Relaxed surfaces of CsGd2Ru6Si4As2 (I4/mmm)

Miller indices refer to the conventional cell with roughly a = 4.2 Å, c = 33.5 Å. A slab's termination, or an adsorbate's site, needn't be the most stable one. Unless it was free, the lattice is the bulk crystal's, which may come from another functional.

A (001) slab (4 As, 2 Cs, 4 Gd, 12 Ru and 8 Si atoms, net moment 28.6 μB), relaxed in r2SCAN:
30
Lattice="5.9091 0 0 0 5.9091 0 0 0 33.0761" pbc="T T F"
Cs 0 0 8.54
As 2.955 0 10.576
As 0 2.955 10.576
Ru 1.486 1.486 11.77
Ru 4.423 1.486 11.77
Ru 1.486 4.423 11.77
Ru 4.423 4.423 11.77
Si 0 0 12.865
Si 2.955 2.955 12.896
Gd 2.955 0 14.129
Gd 0 2.955 14.129
Si 0 0 15.417
Si 2.955 2.955 15.428
Ru 1.475 1.477 16.538
Ru 4.434 1.477 16.538
Ru 1.475 4.432 16.538
Ru 4.434 4.432 16.538
Si 2.955 0 17.648
Si 0 2.955 17.659
Gd 0 0 18.947
Gd 2.955 2.955 18.947
Si 2.955 0 20.18
Si 0 2.955 20.211
Ru 1.486 1.468 21.306
Ru 4.423 1.468 21.306
Ru 1.486 4.441 21.306
Ru 4.423 4.441 21.306
As 0 0 22.5
As 2.955 2.955 22.5
Cs 0 2.955 24.536

A (103) slab (6 As, 3 Cs, 6 Gd, 18 Ru and 12 Si atoms, net moment 43.4 μB), relaxed in r2SCAN:
45
Lattice="4.1784 0 0 -2.0892 17.8337 0 0 0 29.5112" pbc="T T F"
Ru 2.089 3.783 8.279
Si 0 4.758 8.666
As 2.089 1.755 9.502
Si 0 7.091 9.588
Ru 0 2.832 10.035
Ru 2.089 8.061 10.072
Cs 2.089 16.441 10.585
Gd 2.089 5.001 10.912
Gd 0 10.198 10.904
Ru 2.089 12.148 11.751
As 0 13.235 11.78
Ru 2.089 1.939 11.922
Ru 0 7.21 11.94
Si 0 2.971 12.367
Si 2.089 8.215 12.398
As 2.089 0.016 13.405
Si 0 5.315 13.373
Si 2.089 10.52 13.375
Ru 0 11.6 13.687
Ru 0 1.109 13.829
Ru 2.089 6.348 13.801
Gd 2.089 3.315 14.738
Gd 0 8.645 14.773
Cs 2.089 14.897 14.756
Ru 0 5.612 15.71
Ru 2.089 10.85 15.682
Ru 2.089 0.36 15.824
Si 0 1.44 16.136
Si 2.089 6.645 16.138
As 0 11.944 16.106
Si 0 3.745 17.114
Si 2.089 8.989 17.144
Ru 2.089 4.75 17.571
Ru 0 10.021 17.589
As 0 16.559 17.731
Ru 2.089 17.645 17.76
Gd 2.089 1.762 18.607
Gd 0 6.959 18.6
Cs 2.089 13.353 18.926
Ru 0 3.899 19.439
Ru 2.089 9.128 19.477
Si 2.089 4.869 19.923
As 0 10.205 20.009
Si 2.089 7.202 20.845
Ru 0 8.177 21.232

A (116) slab (8 As, 4 Cs, 8 Gd, 24 Ru and 16 Si atoms, net moment 55 μB), relaxed in r2SCAN:
60
Lattice="5.9091 0 0 0 18.903 0 0 0 26.4486" pbc="T T F"
As 0 12.14 8.163
Si 0 6.966 8.722
Cs 2.955 14.762 8.669
Si 0 1.414 9
Ru 1.628 10.753 9.13
Ru 4.281 10.753 9.13
Gd 2.955 8.059 9.292
Ru 1.524 5.371 9.442
Ru 4.386 5.371 9.442
Gd 2.955 2.526 9.557
Ru 1.56 18.745 9.689
Ru 4.349 18.745 9.689
Si 0 9.169 9.878
Si 0 3.67 10.056
As 0 16.952 10.22
As 2.955 11.334 11.06
Si 2.955 5.628 11.264
Si 2.955 0.039 11.542
Ru 1.468 9.532 11.706
Ru 4.441 9.532 11.706
Gd 0 6.713 11.785
Cs 0 13.406 11.755
Ru 1.469 3.902 11.916
Ru 4.44 3.902 11.916
Gd 0 1.053 12.031
Ru 1.475 17.196 12.131
Ru 4.434 17.196 12.131
Si 2.955 7.867 12.496
Si 2.955 2.242 12.718
As 2.955 15.443 12.858
As 0 9.895 13.59
Si 0 4.192 13.731
Si 0 17.471 13.952
Ru 1.479 8.141 14.317
Ru 4.43 8.141 14.317
Gd 2.955 5.382 14.418
Ru 1.486 2.533 14.533
Ru 4.424 2.533 14.533
Cs 2.955 11.931 14.694
Ru 1.487 15.805 14.743
Ru 4.423 15.805 14.743
Gd 2.955 18.625 14.663
Si 0 6.395 14.906
Si 0 0.807 15.185
As 0 14.003 15.389
As 2.955 8.386 16.229
Si 2.955 2.765 16.393
Si 2.955 16.169 16.571
Ru 1.395 6.592 16.76
Ru 4.515 6.592 16.76
Gd 0 3.908 16.892
Ru 1.431 1.064 17.007
Ru 4.478 1.064 17.007
Gd 0 17.278 17.156
Ru 1.327 14.585 17.319
Ru 4.582 14.585 17.319
Si 2.955 5.02 17.449
Si 2.955 18.371 17.726
Cs 0 10.575 17.78
As 2.955 13.198 18.286

A (101) slab (6 As, 3 Cs, 6 Gd, 18 Ru and 12 Si atoms, net moment 44 μB), relaxed in r2SCAN:
45
Lattice="4.1784 0 0 -2.0892 16.8263 0 0 0 28.2251" pbc="T T F"
As 2.089 2.572 8.01
Ru 0 3.554 8.469
Gd 2.089 5.677 8.692
Ru 0 7.928 9.023
Si 2.089 9.011 9.073
Si 2.089 11.496 9.411
Ru 0 12.537 9.576
Cs 2.089 16.448 9.561
Ru 2.089 3.065 10.423
Si 0 4.157 10.686
Si 0 6.634 10.962
Ru 2.089 7.734 11.061
Gd 0 10.144 11.25
Ru 2.089 12.486 11.561
As 0 13.685 11.646
As 2.089 1.537 12.318
Ru 0 2.697 12.506
Gd 2.089 5.063 12.818
Ru 0 7.54 13.108
Si 2.089 8.652 13.245
Si 2.089 11.192 13.519
Ru 0 12.306 13.65
Cs 2.089 15.789 14.113
Ru 2.089 2.445 14.576
Si 0 3.559 14.706
Si 0 6.099 14.98
Ru 2.089 7.211 15.117
Gd 0 9.688 15.407
Ru 2.089 12.054 15.719
As 0 13.214 15.907
As 2.089 1.067 16.579
Ru 0 2.265 16.664
Gd 2.089 4.607 16.975
Ru 0 7.017 17.164
Si 2.089 8.117 17.263
Si 2.089 10.594 17.539
Ru 0 11.686 17.802
Ru 2.089 2.215 18.649
Cs 2.089 15.129 18.664
Si 0 3.255 18.815
Si 0 5.74 19.152
Ru 2.089 6.823 19.203
Gd 0 9.074 19.533
Ru 2.089 11.197 19.757
As 0 12.179 20.215

A (105) slab (6 As, 3 Cs, 6 Gd, 18 Ru and 12 Si atoms, net moment 44.3 μB), relaxed in r2SCAN with the first 17 atoms held:
45
Lattice="4.1784 0 0 -2.0892 19.6946 0 0 0 26.7516" pbc="T T F"
Ru 0 12.228 11.477
Ru 2.089 0.818 11.732
Gd 0 9.123 11.999
Si 0 1.759 12.321
Ru 0 5.969 12.49
As 0 18.395 12.871
Si 2.089 6.914 13.081
Ru 2.089 11.119 13.248
Cs 2.089 15.262 13.376
Ru 2.089 19.405 13.503
Si 0 3.916 13.67
As 0 12.129 13.88
Ru 2.089 4.861 14.261
Si 2.089 9.071 14.431
Gd 2.089 1.706 14.752
Ru 0 10.011 15.019
Ru 0 18.297 15.274
Ru 2.089 3.158 8.395
Gd 0 11.323 8.727
Si 0 4.03 8.936
Ru 0 8.259 9.05
As 2.089 0.967 9.295
Si 2.089 9.155 9.573
Ru 2.089 13.167 9.697
Cs 2.089 17.543 9.728
Ru 0 1.935 9.991
As 0 14.236 9.986
Si 0 6.179 10.144
Ru 2.089 7.106 10.734
Si 2.089 11.224 10.947
Gd 2.089 3.92 11.228
Gd 0 6.91 15.524
Si 2.089 19.3 15.804
Ru 0 3.723 16.017
Si 2.089 4.651 16.608
Ru 2.089 8.895 16.761
As 0 16.289 16.765
Cs 2.089 12.981 17.024
Ru 2.089 17.357 17.055
Si 0 1.675 17.179
As 0 9.863 17.457
Ru 2.089 2.571 17.701
Si 2.089 6.8 17.816
Gd 0 19.201 18.024
Ru 0 7.672 18.357

A (114) slab (8 As, 4 Cs, 8 Gd, 24 Ru and 16 Si atoms, net moment 54.7 μB), relaxed in r2SCAN with the first 24 atoms held:
60
Lattice="5.9091 0 0 2.9546 17.7109 0 0 0 27.3491" pbc="T T F"
Gd 5.909 2.637 11.563
As 5.909 11.516 11.571
Si 2.955 3.862 11.996
Ru 4.432 17.635 12.17
Ru 7.386 17.635 12.17
Cs 2.955 13.768 12.368
Ru 4.432 9.9 12.566
Ru 7.386 9.9 12.566
Si 5.909 5.963 12.74
Gd 2.955 7.188 13.173
As 5.909 16.019 13.165
Si 5.909 8.362 13.589
Ru 1.477 4.42 13.761
Ru 4.432 4.42 13.761
Si 5.909 0.478 13.932
Gd 2.955 1.651 14.348
As 2.955 10.531 14.356
Si 5.909 2.876 14.781
Ru 4.432 16.65 14.955
Ru 7.386 16.65 14.955
Cs 5.909 12.782 15.153
Ru 4.432 8.915 15.351
Ru 7.386 8.915 15.351
Si 2.955 4.977 15.525
Ru 1.501 6.295 8.309
Ru 4.408 6.295 8.309
Si 5.909 2.43 8.531
As 2.955 12.023 8.694
Gd 2.955 3.77 8.82
Cs 5.909 14.685 8.999
Si 5.909 4.795 9.204
Ru 1.562 0.996 9.479
Ru 4.347 0.996 9.479
Ru 4.536 10.706 9.804
Ru 7.282 10.706 9.804
Si 2.955 6.928 9.989
Gd 5.909 8.018 10.118
As 2.955 17.055 10.317
Si 2.955 9.266 10.818
Ru 1.469 5.385 10.998
Ru 4.441 5.385 10.998
Si 2.955 1.526 11.249
Gd 5.909 6.324 15.932
As 2.955 14.922 15.85
Si 2.955 7.346 16.288
Ru 1.474 3.431 16.585
Ru 4.436 3.431 16.585
Si 5.909 17.2 16.735
Gd 5.909 0.682 17.075
As 5.909 9.537 17.181
Si 2.955 1.859 17.357
Ru 4.299 15.738 17.662
Ru 7.52 15.738 17.662
Ru 1.555 7.891 18.062
Ru 4.354 7.891 18.062
Si 5.909 4.202 18.168
Gd 2.955 5.336 18.522
Cs 2.955 11.851 18.546
As 5.909 14.432 18.765
Si 5.909 6.466 19.057

A (118) slab (10 As, 5 Cs, 10 Gd, 30 Ru and 20 Si atoms, net moment 69.8 μB), relaxed in r2SCAN with the first 24 atoms held:
75
Lattice="5.9091 0 0 2.9546 20.4556 0 0 0 28.1401" pbc="T T F"
As 5.909 0.242 11.981
Gd 2.955 10.491 11.996
Ru 4.432 13.266 12.151
Ru 7.386 13.266 12.151
Si 5.909 5.904 12.369
Si 5.909 11.507 12.715
Cs 2.955 17.042 13.013
Si 2.955 2.12 13.311
Si 2.955 7.724 13.657
Ru 1.477 0.361 13.875
Ru 4.432 0.361 13.875
Gd 5.909 3.137 14.03
As 2.955 13.385 14.045
Ru 1.477 5.96 14.219
Ru 4.432 5.96 14.219
Gd 5.909 8.784 14.408
As 5.909 18.991 14.393
Ru 4.432 11.559 14.562
Ru 7.386 11.559 14.562
Si 2.955 4.197 14.781
Si 2.955 9.8 15.127
Cs 5.909 15.335 15.425
Si 5.909 0.413 15.722
Si 5.909 6.017 16.069
Cs 5.909 1.552 7.213
Si 2.955 5.554 8.6
Si 2.955 11.054 8.933
As 2.955 16.378 9.096
Ru 1.453 3.892 9.171
Ru 4.456 3.892 9.171
Gd 5.909 6.557 9.283
As 2.955 2.014 9.51
Ru 1.433 9.387 9.475
Ru 4.476 9.387 9.475
Gd 5.909 12.084 9.602
Ru 4.583 14.827 9.781
Ru 7.235 14.827 9.781
Si 2.955 7.644 9.927
Si 2.955 13.145 10.291
Cs 5.909 18.722 10.367
Si 5.909 3.837 10.987
Si 5.909 9.437 11.304
Ru 1.484 2.05 11.44
Ru 4.425 2.05 11.44
Gd 2.955 4.803 11.585
Ru 1.489 7.66 11.802
Ru 4.42 7.66 11.802
As 5.909 15.156 11.764
Ru 4.439 19.124 16.293
Ru 7.379 19.124 16.293
Gd 2.955 1.49 16.502
As 5.909 11.685 16.465
Ru 1.493 4.274 16.638
Ru 4.416 4.274 16.638
As 2.955 17.238 16.68
Gd 2.955 7.141 16.867
Ru 1.481 9.869 16.99
Ru 4.428 9.869 16.99
Si 5.909 2.501 17.137
Si 5.909 8.079 17.436
Si 5.909 19.27 18.151
Si 2.955 4.313 18.517
Cs 2.955 13.616 18.519
Ru 4.272 17.594 18.669
Ru 7.546 17.594 18.669
Gd 2.955 20.328 18.849
As 2.955 9.893 18.913
Ru 1.434 2.562 18.97
Ru 4.475 2.562 18.97
Gd 5.909 5.398 19.153
Ru 1.397 8.075 19.291
Ru 4.512 8.075 19.291
As 5.909 16.077 19.381
Si 2.955 0.895 19.525
Si 2.955 6.439 19.82

A (100) slab (10 As, 5 Cs, 10 Gd, 30 Ru and 20 Si atoms, net moment 73 μB), relaxed in r2SCAN:
75
Lattice="4.1784 0 0 0 33.3922 0 0 0 24.7368" pbc="T T F"
Cs 0 0 8.012
As 0 13.81 7.954
As 0 19.582 7.954
Si 0 4.757 8.232
Si 0 7.272 8.192
Gd 0 10.645 8.245
Gd 0 22.748 8.245
Si 0 26.12 8.192
Si 0 28.636 8.232
Ru 2.089 3.698 8.293
Ru 2.089 8.356 8.274
Ru 2.089 12.777 8.28
Ru 2.089 20.615 8.28
Ru 2.089 25.037 8.274
Ru 2.089 29.694 8.293
Cs 2.089 16.696 9.769
As 2.089 2.331 10.229
Gd 2.089 5.886 10.228
Gd 2.089 27.506 10.228
As 2.089 31.061 10.229
Ru 0 3.533 10.265
Ru 0 8.297 10.318
Ru 0 13.036 10.28
Ru 0 20.356 10.28
Ru 0 25.095 10.318
Ru 0 29.859 10.265
Si 2.089 9.403 10.36
Si 2.089 11.91 10.404
Si 2.089 21.482 10.404
Si 2.089 23.989 10.36
Cs 0 0 12.368
Ru 2.089 3.472 12.368
Si 0 4.592 12.368
Si 0 7.106 12.368
Ru 2.089 8.211 12.368
Gd 0 10.71 12.368
Ru 2.089 13.161 12.368
As 0 14.335 12.368
As 0 19.057 12.368
Ru 2.089 20.231 12.368
Gd 0 22.682 12.368
Ru 2.089 25.182 12.368
Si 0 26.286 12.368
Si 0 28.8 12.368
Ru 2.089 29.92 12.368
Si 2.089 11.91 14.333
Si 2.089 21.482 14.333
Ru 0 8.297 14.418
Si 2.089 9.403 14.377
Si 2.089 23.989 14.377
Ru 0 25.095 14.418
As 2.089 2.331 14.507
Ru 0 3.533 14.472
Gd 2.089 5.886 14.509
Ru 0 13.036 14.456
Ru 0 20.356 14.456
Gd 2.089 27.506 14.509
Ru 0 29.859 14.472
As 2.089 31.061 14.507
Cs 2.089 16.696 14.968
Ru 2.089 3.698 16.443
Ru 2.089 29.694 16.443
Si 0 4.757 16.504
Si 0 7.272 16.545
Ru 2.089 8.356 16.463
Gd 0 10.645 16.491
Ru 2.089 12.777 16.457
Ru 2.089 20.615 16.457
Gd 0 22.748 16.491
Ru 2.089 25.037 16.463
Si 0 26.12 16.545
Si 0 28.636 16.504
Cs 0 0 16.725
As 0 13.81 16.783
As 0 19.582 16.783

A (118) slab (10 As, 5 Cs, 10 Gd, 30 Ru and 20 Si atoms, net moment 68.6 μB), relaxed in r2SCAN with the first 31 atoms held:
75
Lattice="5.9091 0 0 2.9546 20.4556 0 0 0 30.2539" pbc="T T F"
Cs 5.909 15.335 12.715
Si 5.909 0.413 13.013
Si 5.909 6.017 13.359
Ru 4.432 19.11 13.578
Ru 7.386 19.11 13.578
Gd 2.955 1.43 13.732
As 5.909 11.678 13.747
Ru 1.477 4.253 13.921
Ru 4.432 4.253 13.921
Gd 2.955 7.077 14.11
As 2.955 17.284 14.095
Ru 1.477 9.852 14.265
Ru 4.432 9.852 14.265
Si 5.909 2.49 14.483
Si 5.909 8.093 14.829
Cs 2.955 13.628 15.127
Si 5.909 19.162 15.425
Si 2.955 4.31 15.771
Ru 4.432 17.403 15.989
Ru 7.386 17.403 15.989
Gd 2.955 20.178 16.144
As 2.955 9.971 16.159
Ru 1.477 2.546 16.333
Ru 4.432 2.546 16.333
Gd 5.909 5.37 16.522
As 5.909 15.577 16.507
Ru 1.477 8.145 16.676
Ru 4.432 8.145 16.676
Si 2.955 0.783 16.894
Si 2.955 6.386 17.241
Cs 5.909 11.921 17.539
Si 5.909 3.795 8.34
Ru 1.566 2.158 8.868
Ru 4.343 2.158 8.868
Gd 2.955 4.993 9.002
As 5.909 0.349 9.212
Ru 1.502 7.568 9.2
Ru 4.408 7.568 9.2
Si 5.909 5.879 9.645
Cs 2.955 17.27 10.126
Si 2.955 2.165 10.721
Si 2.955 7.711 10.992
Ru 1.472 0.364 11.15
Ru 4.437 0.364 11.15
As 2.955 13.062 11.177
Gd 5.909 3.101 11.272
Gd 5.909 8.738 11.405
Ru 1.469 5.946 11.529
Ru 4.44 5.946 11.529
As 5.909 19.001 11.668
Ru 4.519 11.433 11.842
Ru 7.299 11.433 11.842
Si 2.955 4.207 12.104
Si 2.955 9.748 12.403
Si 2.955 17.463 17.864
Si 5.909 2.627 18.157
Ru 4.53 15.811 18.423
Ru 7.288 15.811 18.423
Gd 5.909 18.507 18.524
As 5.909 8.3 18.572
Ru 1.48 0.845 18.774
Ru 4.429 0.845 18.774
Gd 2.955 3.814 18.961
Ru 1.483 6.484 19.115
Ru 4.426 6.484 19.115
As 2.955 14.182 19.09
Si 2.955 19.581 19.096
Si 5.909 4.709 19.557
Cs 2.955 10.075 20.088
Si 2.955 1.145 20.506
As 2.955 6.542 21.037
Gd 5.909 2.147 21.148
Ru 1.392 4.721 21.42
Ru 4.517 4.721 21.42
Si 2.955 3.082 21.979
